Relaxed point defects in Ag2CdSiTeS3 (Cm)

Each is one defect in a periodic cell, named by the atoms that it adds and removes. Nearby atoms may have rearranged, and its site needn't be the most stable one. Unless it was free, the lattice is the bulk crystal's, which may come from another functional.

Al in place of one Si atom (Ag12AlCd6S18Si5Te6, charge +1), loosely relaxed in r2SCAN:
48
Lattice="8.126 -3.9693 -5.8899 -8.3459 3.9693 -5.9562 8.236 7.9386 0.0332" pbc="T T T"
S 6.086 6.299 -10.433
S 1.817 2.191 -10.328
Al 5.513 0.406 -9.076
Si 1.709 3.937 -9.09
Cd 5.883 4.131 -9.079
Si 5.82 7.989 -9.142
Cd 1.676 0.064 -8.857
S 4.029 7.755 -8.02
S 8.196 3.826 -7.843
S -0.007 3.958 -7.832
Te 7.766 -0.22 -7.741
S 3.894 0.027 -7.676
Te -4.522 3.959 -7.478
Te 3.618 4.041 -7.457
Te -0.427 7.906 -7.54
Te 11.884 3.913 -7.395
Te 7.575 7.978 -7.34
Ag 3.346 9.4 -6.337
Ag 8.194 5.563 -6.013
Ag -4.292 6.345 -5.982
Ag 8.228 -2.284 -5.887
Ag 4.062 -1.731 -5.877
Ag 12.418 1.611 -5.853
Ag 4.121 1.791 -5.908
Ag -0.015 2.323 -5.87
Ag -0.058 5.613 -5.907
Ag 4.137 6.341 -5.861
Ag 0.157 10.103 -5.908
Ag 8.268 2.428 -5.821
S -2.228 5.98 -4.614
S 6.085 -2.193 -4.472
S 10.211 1.612 -4.525
S 6.122 2.226 -4.476
S 6.137 5.7 -4.464
S 1.969 6.234 -4.509
S 10.15 6.233 -4.458
S 2.019 1.684 -4.44
S 2.026 9.691 -4.285
S -1.512 2.466 -3.745
Cd 10.109 3.928 -3.272
Cd 2.112 3.982 -3.257
Si 1.883 -0.029 -3.157
Si 6.004 3.963 -3.2
Cd 6.093 0.005 -3.103
Si 1.853 7.878 -3.145
Cd 6.146 7.805 -2.933
S 4.276 3.981 -1.964
S 0.205 -0.062 -1.831

Al in place of one Si atom (Ag24AlCd12S36Si11Te12, charge -1), relaxed in r2SCAN:
96
Lattice="12.4639 0 5.9728 -0.2199 -7.9386 -11.8462 -0.2199 7.9386 -11.8462" pbc="T T T"
Cd 1.644 -0.006 -20.817
S 3.819 0 -19.578
Te 7.598 0.002 -19.239
Ag -0.257 -2.323 -17.765
Ag -0.264 2.324 -17.757
Ag 3.853 -1.702 -17.741
Ag 3.847 1.699 -17.736
S 5.867 -2.262 -16.303
S 1.728 -1.721 -16.288
S 1.724 1.721 -16.288
S 5.867 2.261 -16.304
Cd 1.724 -3.973 -14.975
Si 1.608 0 -15.015
Cd 5.846 -0.001 -14.998
Si 9.856 0.001 -14.971
Cd 1.722 3.973 -14.974
S 4.004 -3.965 -13.775
S -0.122 -0.007 -13.769
S 4.004 3.955 -13.779
S 8.109 -0.003 -13.748
Te 7.661 -3.977 -13.373
Te 3.544 0.002 -13.392
Te 7.661 3.979 -13.374
Te 11.756 0.004 -13.319
Ag -0.139 -6.294 -11.833
Ag 3.954 -5.602 -11.823
Ag 3.967 -2.311 -11.831
Ag -0.15 -1.665 -11.838
Ag 8.082 -1.667 -11.815
Ag -0.148 1.658 -11.845
Ag 8.085 1.666 -11.818
Ag 3.97 2.31 -11.827
Ag 3.967 5.602 -11.84
Ag -0.137 6.295 -11.828
S 5.961 -6.137 -10.428
S 1.844 -5.694 -10.358
S 1.851 -2.252 -10.383
S 5.971 -1.714 -10.368
S 5.972 1.716 -10.367
S 1.852 2.25 -10.384
S 1.851 5.69 -10.363
S 5.958 6.137 -10.421
S 10.088 -2.25 -10.347
S 10.085 2.254 -10.342
Si 1.736 -3.971 -9.091
Cd 5.962 -3.999 -9.085
Si 9.96 -3.97 -9.062
Cd 1.843 -0.002 -9.059
Si 5.848 0.001 -9.092
Si 1.739 3.969 -9.094
Cd 5.967 3.999 -9.078
Si 9.96 3.974 -9.057
Cd 10.07 0 -9.024
S 0.002 -3.963 -7.85
S 0.003 3.959 -7.855
S 8.234 -3.96 -7.825
S 4.119 -0.004 -7.849
S 8.236 3.956 -7.817
Te 3.661 -3.94 -7.468
Te 3.661 3.939 -7.468
Te 11.881 -3.978 -7.417
Te 7.762 0.002 -7.442
Te 11.882 3.981 -7.413
Ag 8.216 -5.637 -5.893
Ag -0.037 -2.316 -5.91
Ag 8.198 -2.319 -5.887
Ag 4.079 -1.646 -5.896
Ag 4.083 1.642 -5.897
Ag -0.038 2.318 -5.91
Ag 8.195 2.318 -5.878
Ag 8.221 5.64 -5.891
S 1.966 -1.714 -4.455
S 1.966 1.715 -4.457
S 10.217 -6.224 -4.406
S 6.082 -2.245 -4.439
S 10.201 -1.718 -4.424
S 10.202 1.715 -4.425
S 6.081 2.243 -4.433
S 10.22 6.223 -4.403
Si 5.961 -3.975 -3.165
Si 1.849 0.001 -3.166
Si 5.961 3.974 -3.162
Cd 10.193 -3.979 -3.098
Cd 6.072 -0.003 -3.088
Si 10.078 -0.002 -3.141
Cd 10.192 3.975 -3.098
S 0.121 -0.003 -1.931
S 8.359 -0.007 -1.89
Te 3.754 0.003 -1.52
Te 11.999 0.002 -1.499
Ag 8.297 -1.645 0.069
Ag 8.303 1.638 0.058
S 10.32 -2.252 1.507
S 10.321 2.255 1.504
Al 6.041 0.002 2.768
Cd 10.277 0.004 2.872
